Relaxed structures from a DFT study of Pt on Si's site in Si3N4 (P63/m)

They can include metastable forms and reference structures, such as a clean host or a free molecule. Learned potentials proposed many of the starting structures, and made any amorphous part.

A periodic cell (N96PtSi71, charge +1, net moment 1 μB), relaxed in r2SCAN:
168
Lattice="0 -13.173 0 11.4081 -6.5865 0 -3.8027 6.5865 11.6245" pbc="T T T"
N 8.627 -15.33 0.728
Si 5.38 -14.725 0.728
Si 10.029 -14.304 0.728
N 5.13 -13.014 0.729
N 1.348 -11.207 0.731
N 9.004 -11.086 0.728
Si -0.221 -10.473 0.732
Pt 7.178 -10.242 0.728
N 5.007 -8.917 0.727
N 0.01 -8.76 0.728
N 7.69 -8.457 0.726
Si 1.606 -8.098 0.725
Si 9.362 -7.977 0.73
Si 6.183 -7.594 0.726
N 1.401 -6.38 0.723
N 9.102 -6.29 0.731
N 5.178 -4.595 0.724
Si 3.576 -3.922 0.723
N 1.022 -2.185 0.728
N 3.788 -2.214 0.727
Si 2.421 -1.162 0.729
N 10.388 -17.54 2.197
Si 7.82 -15.824 2.183
N 6.223 -15.146 2.187
N 2.38 -13.386 2.183
N 9.983 -13.354 2.178
Si 5.094 -12.109 2.203
Si 2.174 -11.666 2.182
Si 9.798 -11.627 2.194
N 3.774 -11.002 2.173
Si 4.033 -9.31 2.2
N 2.481 -8.539 2.16
N 10.071 -8.516 2.19
N 6.129 -6.754 2.203
Si 1.371 -5.435 2.176
Si 8.999 -5.386 2.201
Si 6.008 -5.015 2.19
N -0.008 -4.39 2.181
N 2.778 -4.426 2.175
N 7.606 -4.371 2.181
Si 0.229 -2.681 2.187
N 6.565 -11.244 2.324
N 8.629 -15.337 3.637
Si 5.381 -14.728 3.65
Si 10.031 -14.313 3.632
N 1.367 -11.201 3.639
Si -0.208 -10.476 3.646
N 0.016 -8.763 3.624
N 4.837 -8.797 3.636
N 7.592 -8.812 3.583
Si 1.614 -8.1 3.624
Si 9.191 -8.107 3.631
Si 6.217 -7.751 3.639
N 1.41 -6.382 3.624
N 8.997 -6.38 3.627
N 5.176 -4.594 3.64
Si 3.578 -3.923 3.629
N 1.026 -2.189 3.64
N 3.788 -2.213 3.633
Si 2.42 -1.162 3.639
N 5.132 -13.015 3.673
N 9.001 -11.181 3.66
Si 7.4 -10.55 3.677
Si 5.169 -12.037 5.106
Si 2.205 -11.661 5.088
N 3.798 -10.986 5.09
N 6.584 -11.028 5.119
Si 4.015 -9.274 5.095
N 2.438 -8.558 5.077
N -1.406 -6.79 5.092
N 6.196 -6.799 5.081
Si 1.38 -5.44 5.08
Si 8.987 -5.433 5.088
Si -1.581 -5.068 5.105
Si 6.017 -5.067 5.082
N 0.006 -4.393 5.092
N 2.784 -4.426 5.078
N 7.608 -4.393 5.081
Si 0.208 -2.678 5.086
Si 7.819 -2.675 5.088
N -1.381 -1.973 5.081
N 6.228 -1.981 5.097
N 2.385 -0.212 5.09
N -1.022 2.18 5.086
N 8.621 -15.348 6.541
N 1.373 -11.208 6.538
Si -0.212 -10.504 6.54
N -0.001 -8.789 6.537
N 4.826 -8.768 6.54
N 7.606 -8.79 6.532
Si 1.591 -8.115 6.53
Si 9.198 -8.11 6.54
Si -1.382 -7.745 6.54
Si 6.226 -7.747 6.54
N 1.399 -6.394 6.524
N 9.013 -6.387 6.536
N 5.182 -4.62 6.53
Si 3.594 -3.926 6.522
N 1.017 -2.182 6.538
Si 5.391 -1.529 6.55
Si 2.418 -1.163 6.54
N 5.202 -12.979 6.56
N 8.983 -11.202 6.551
Si 7.395 -10.508 6.558
N 3.798 -2.207 6.551
Si 5.182 -12.021 8.002
N 3.803 -10.979 7.997
N 6.583 -10.995 8.007
Si 4.017 -9.262 7.994
N 2.429 -8.567 7.983
N -1.418 -6.797 7.994
N 6.203 -6.792 7.987
Si 1.366 -5.451 7.975
Si -1.596 -5.075 8
Si 6.027 -5.068 7.976
N -0.004 -4.4 7.996
N 2.782 -4.444 7.961
N 7.612 -4.393 7.985
Si 0.21 -2.689 7.984
Si 7.815 -2.677 7.992
N -1.367 -1.97 7.994
N 6.223 -1.975 8.006
N 2.39 -0.212 7.996
Si -2.421 1.15 7.987
Si 2.211 1.52 7.988
N -1.019 2.164 7.987
Si 7.398 -10.476 9.445
N -0.014 -8.799 9.447
N 4.827 -8.751 9.444
Si 1.579 -8.141 9.43
Si -1.382 -7.748 9.442
Si 6.23 -7.727 9.448
N 1.33 -6.428 9.409
N -2.435 -4.613 9.449
N 5.198 -4.596 9.42
Si 3.598 -3.964 9.402
N 1.033 -2.21 9.442
Si -2.189 -1.512 9.449
Si 2.413 -1.164 9.438
N -2.392 0.206 9.445
N 1.373 1.993 9.432
Si -0.225 2.665 9.439
N -2.776 4.398 9.441
N 7.622 -8.763 9.455
N 3.788 -2.226 9.497
Si 5.388 -1.521 9.455
N 5.192 0.206 9.462
N 2.763 -4.658 10.756
Si 5.196 -11.972 10.887
N 3.802 -10.958 10.898
N 6.585 -10.953 10.892
Si 4.017 -9.238 10.898
N 2.421 -8.56 10.893
N -1.423 -6.8 10.9
N 6.181 -6.768 10.901
Si 1.292 -5.523 10.879
Si -1.628 -5.08 10.904
Si 5.996 -5.04 10.886
N -0.029 -4.416 10.911
N 7.598 -4.39 10.896
Si 0.23 -2.724 10.878
Si 7.835 -2.681 10.893
N -1.322 -1.952 10.914
N 6.269 -1.93 10.895
N 2.325 -0.167 10.874
Si -2.431 1.151 10.895
Si 2.204 1.572 10.883
N -1.024 2.161 10.895

A periodic cell (N96PtSi71), relaxed in r2SCAN:
168
Lattice="0 -13.173 0 11.4081 -6.5865 0 -3.8027 6.5865 11.6245" pbc="T T T"
N 4.834 -8.456 0.603
N 8.625 -15.324 0.728
Si 5.396 -14.746 0.713
Si 10.042 -14.326 0.73
N 5.285 -13.013 0.698
N 1.32 -11.261 0.715
N 8.916 -11.219 0.748
Si -0.231 -10.49 0.721
Si 7.358 -10.441 0.711
N 0.005 -8.784 0.722
N 7.626 -8.751 0.734
Si 1.627 -8.153 0.739
Si 9.225 -8.094 0.726
Si 6.294 -7.635 0.706
N 1.42 -6.414 0.731
N 9.038 -6.371 0.723
N 5.188 -4.61 0.718
Si 3.588 -3.94 0.725
N 1.013 -2.241 0.705
N 3.797 -2.219 0.725
Si 2.395 -1.211 0.708
N 10.38 -17.568 2.179
Si 7.831 -15.829 2.182
N 6.224 -15.17 2.181
N 2.243 -13.507 2.177
N 10.004 -13.379 2.184
Si 5.184 -12.173 2.18
Si 2.031 -11.809 2.178
Si 9.794 -11.662 2.182
N 3.673 -11.372 2.18
N 6.377 -10.847 2.18
Pt 4.267 -9.594 2.179
N 2.401 -8.712 2.18
N 10.056 -8.554 2.178
N 6.315 -6.723 2.178
Si 1.377 -5.465 2.18
Si 8.987 -5.423 2.179
Si 6.035 -5.029 2.179
N -0.016 -4.42 2.18
N 2.78 -4.435 2.179
N 7.625 -4.362 2.18
Si 0.215 -2.707 2.178
N 8.625 -15.324 3.636
Si 5.397 -14.746 3.648
Si 10.042 -14.326 3.637
N 1.319 -11.261 3.64
N 8.916 -11.219 3.617
Si -0.231 -10.49 3.639
Si 7.359 -10.441 3.649
N 0.005 -8.784 3.641
N 7.626 -8.751 3.621
Si 1.627 -8.153 3.62
Si 9.224 -8.094 3.63
Si 6.294 -7.635 3.65
N 1.419 -6.414 3.629
N 9.039 -6.371 3.634
N 5.188 -4.61 3.64
Si 3.588 -3.94 3.633
N 1.014 -2.242 3.649
N 3.797 -2.219 3.634
Si 2.395 -1.211 3.645
N 5.286 -13.013 3.662
N 4.833 -8.455 3.755
N 3.821 -10.941 5.037
Si 5.188 -12.007 5.089
Si 2.221 -11.646 5.069
N 6.571 -10.963 5.091
Si 4.026 -9.188 5.086
N 2.406 -8.585 5.105
N -1.415 -6.792 5.088
N 6.307 -6.73 5.132
Si 1.372 -5.456 5.078
Si 8.987 -5.425 5.091
Si -1.622 -5.076 5.081
Si 6.033 -5.031 5.103
N -0.023 -4.418 5.082
N 2.776 -4.428 5.087
N 7.623 -4.366 5.086
Si 0.2 -2.706 5.095
Si 7.831 -2.66 5.09
N -1.373 -1.977 5.087
N 6.229 -1.997 5.101
N 2.41 -0.208 5.068
N -1.032 2.194 5.094
N 8.623 -15.332 6.545
N 5.215 -12.961 6.535
N 1.381 -11.2 6.524
N 8.968 -11.204 6.54
Si -0.209 -10.497 6.539
Si 7.392 -10.482 6.547
N -0.007 -8.781 6.55
N 7.609 -8.772 6.54
Si 1.583 -8.111 6.543
Si 9.201 -8.099 6.537
Si -1.38 -7.735 6.545
Si 6.24 -7.716 6.549
N 1.401 -6.385 6.543
N 9.031 -6.376 6.541
N 5.176 -4.603 6.55
Si 3.586 -3.913 6.536
N 1.019 -2.181 6.532
N 3.799 -2.195 6.533
Si 5.391 -1.52 6.542
Si 2.419 -1.152 6.529
N 4.823 -8.721 6.558
Si 5.188 -12.009 7.99
N 3.808 -10.965 7.981
N 6.588 -10.989 7.993
Si 4.013 -9.243 7.995
N 2.421 -8.554 7.996
N -1.409 -6.786 7.998
N 6.208 -6.777 8.008
Si 1.377 -5.429 7.99
Si -1.593 -5.061 7.995
Si 6.014 -5.058 8.002
N -0.001 -4.383 8
N 2.778 -4.407 7.99
N 7.607 -4.385 7.994
Si 0.211 -2.663 7.99
Si 7.816 -2.669 7.99
N -1.379 -1.973 7.987
N 6.23 -1.966 7.993
N 2.404 -0.194 7.97
Si -2.419 1.156 7.995
Si 2.216 1.53 7.979
N -1.016 2.175 7.992
Si 7.397 -10.494 9.447
N 7.599 -8.78 9.439
N 4.819 -8.742 9.446
Si 1.587 -8.107 9.445
Si -1.383 -7.74 9.448
Si 6.226 -7.733 9.449
N 1.408 -6.375 9.449
Si 3.586 -3.897 9.437
N 3.806 -2.186 9.437
N 1.021 -2.137 9.425
Si -2.218 -1.524 9.44
Si 5.398 -1.512 9.443
Si 2.436 -1.131 9.431
N -2.396 0.2 9.442
N 5.227 0.213 9.44
N 1.378 1.984 9.432
Si -0.214 2.673 9.445
N -2.784 4.405 9.446
N -0.005 -8.782 9.451
N -2.423 -4.616 9.453
N 5.164 -4.614 9.453
N 2.505 -0.144 10.848
Si 5.184 -12.011 10.892
N 3.821 -10.952 10.898
N 6.573 -10.979 10.89
Si 4.027 -9.245 10.898
N 2.425 -8.584 10.886
N -1.394 -6.795 10.908
N 6.191 -6.791 10.906
Si 1.383 -5.421 10.895
Si -1.582 -5.06 10.909
Si 5.983 -5.075 10.91
N 0.018 -4.355 10.945
N 2.767 -4.377 10.893
N 7.583 -4.418 10.904
Si 7.806 -2.706 10.884
Si 0.223 -2.602 10.898
N -1.396 -2.001 10.879
N 6.233 -1.976 10.893
Si -2.429 1.13 10.905
Si 2.231 1.556 10.879
N -1.025 2.158 10.895

A periodic cell (N96PtSi71, charge -1, net moment 1 μB), relaxed in r2SCAN:
168
Lattice="0 -13.173 0 11.4081 -6.5865 0 -3.8027 6.5865 11.6245" pbc="T T T"
N 4.817 -8.342 0.475
N 8.619 -15.314 0.739
Si 5.391 -14.725 0.728
Si 10.039 -14.323 0.731
N 5.259 -12.996 0.726
N 1.347 -11.243 0.746
N 8.931 -11.211 0.742
Si -0.213 -10.492 0.731
Si 7.363 -10.448 0.717
N -0.003 -8.78 0.71
N 7.623 -8.751 0.725
Si 1.614 -8.136 0.717
Si 9.218 -8.095 0.726
Si 6.292 -7.623 0.678
N 1.405 -6.398 0.714
N 9.039 -6.369 0.727
N 5.192 -4.618 0.713
Si 3.595 -3.938 0.721
N 1.017 -2.238 0.7
N 3.796 -2.217 0.724
Si 2.397 -1.199 0.711
Pt 4.25 -9.536 1.998
N 2.403 -8.649 2.142
N 10.375 -17.558 2.182
Si 7.827 -15.837 2.186
N 6.222 -15.181 2.183
N 2.251 -13.496 2.17
N 10.004 -13.377 2.185
Si 5.159 -12.141 2.225
Si 2.099 -11.776 2.223
Si 9.794 -11.658 2.183
N 6.41 -10.865 2.162
N 10.06 -8.551 2.172
N 6.284 -6.748 2.186
Si 1.378 -5.465 2.173
Si 8.991 -5.422 2.181
Si 6.03 -5.051 2.18
N -0.013 -4.417 2.176
N 2.783 -4.436 2.174
N 7.62 -4.373 2.182
Si 0.218 -2.704 2.169
N 3.689 -11.374 2.447
N 8.625 -15.329 3.64
Si 10.045 -14.326 3.637
N 8.919 -11.215 3.618
Si -0.234 -10.486 3.645
Si 7.345 -10.44 3.642
N 0.01 -8.779 3.639
N 7.638 -8.753 3.617
Si 1.645 -8.156 3.604
Si 9.223 -8.095 3.623
N 1.42 -6.412 3.626
N 9.049 -6.37 3.632
N 5.184 -4.616 3.637
Si 3.59 -3.938 3.629
N 1.02 -2.242 3.637
N 3.804 -2.219 3.634
Si 2.402 -1.205 3.633
Si 5.41 -14.748 3.657
N 5.355 -13.032 3.684
N 1.298 -11.258 3.661
Si 6.255 -7.695 3.651
N 4.914 -8.661 3.822
Si 5.196 -12.026 5.102
Si 2.223 -11.656 5.07
N 3.818 -10.983 5.13
N 6.583 -10.983 5.098
Si 4.035 -9.249 5.106
N 2.421 -8.59 5.098
N -1.417 -6.791 5.089
N 6.281 -6.745 5.12
Si 1.372 -5.458 5.076
Si 8.987 -5.427 5.087
Si -1.625 -5.073 5.08
Si 6.029 -5.048 5.097
N -0.022 -4.418 5.079
N 2.776 -4.429 5.084
N 7.619 -4.377 5.084
Si 0.202 -2.705 5.081
Si 7.832 -2.671 5.094
N -1.369 -1.976 5.079
N 6.228 -2.024 5.113
N 2.405 -0.219 5.062
N -1.046 2.207 5.1
N 8.625 -15.334 6.548
N 1.374 -11.208 6.528
N 8.973 -11.2 6.544
Si -0.208 -10.496 6.538
Si 7.391 -10.485 6.545
N -0.003 -8.779 6.55
N 7.603 -8.773 6.532
Si 1.593 -8.114 6.535
Si 9.193 -8.102 6.524
Si -1.377 -7.735 6.545
Si 6.22 -7.728 6.542
N 1.403 -6.386 6.544
N 9.031 -6.377 6.535
N 5.175 -4.61 6.545
Si 3.587 -3.918 6.534
N 1.02 -2.185 6.515
N 3.799 -2.202 6.534
Si 5.394 -1.531 6.549
Si 2.421 -1.157 6.519
N 5.231 -12.977 6.553
N 4.814 -8.737 6.588
Si 5.192 -12.013 7.997
N 3.809 -10.97 8.012
N 6.593 -10.992 7.998
Si 4.009 -9.247 8.014
N 2.417 -8.553 8.003
N -1.409 -6.783 7.998
N 6.206 -6.779 8.002
Si 1.377 -5.429 7.995
Si -1.593 -5.057 8
Si 6.013 -5.061 7.997
N 0 -4.382 8
N 2.781 -4.412 7.989
N 7.607 -4.385 7.988
Si 0.208 -2.66 7.969
Si 7.817 -2.67 7.992
N -1.385 -1.975 7.971
N 6.23 -1.977 8.001
N 2.41 -0.194 7.957
Si -2.42 1.158 7.986
Si 2.217 1.528 7.977
N -1.018 2.18 7.992
N 7.591 -8.778 9.428
Si 6.221 -7.73 9.447
N 5.166 -4.615 9.449
Si 3.587 -3.899 9.437
N 3.807 -2.188 9.432
N 1.02 -2.128 9.385
Si -2.228 -1.522 9.422
Si 5.398 -1.511 9.447
Si 2.441 -1.125 9.423
N -2.4 0.205 9.431
N 5.243 0.213 9.446
N 1.378 1.987 9.43
Si -0.212 2.677 9.443
N -2.784 4.411 9.445
Si 7.4 -10.495 9.452
N -0.008 -8.776 9.453
N 4.813 -8.732 9.46
Si 1.583 -8.099 9.451
Si -1.384 -7.732 9.451
N 1.402 -6.368 9.46
N -2.418 -4.612 9.462
N 2.574 -0.117 10.819
Si 5.186 -12.006 10.897
N 6.587 -10.986 10.899
N 3.83 -10.934 10.908
Si 4.023 -9.229 10.91
N 2.421 -8.567 10.897
N -1.397 -6.785 10.908
N 6.19 -6.787 10.905
Si 1.382 -5.414 10.917
Si 5.987 -5.07 10.906
Si -1.577 -5.046 10.931
N 2.775 -4.383 10.893
N 7.585 -4.409 10.89
Si 7.806 -2.699 10.883
Si 0.217 -2.568 10.865
N -1.418 -2 10.854
N 6.234 -1.974 10.895
Si -2.43 1.139 10.893
Si 2.246 1.564 10.872
N -1.023 2.163 10.89
N 0.022 -4.337 10.957
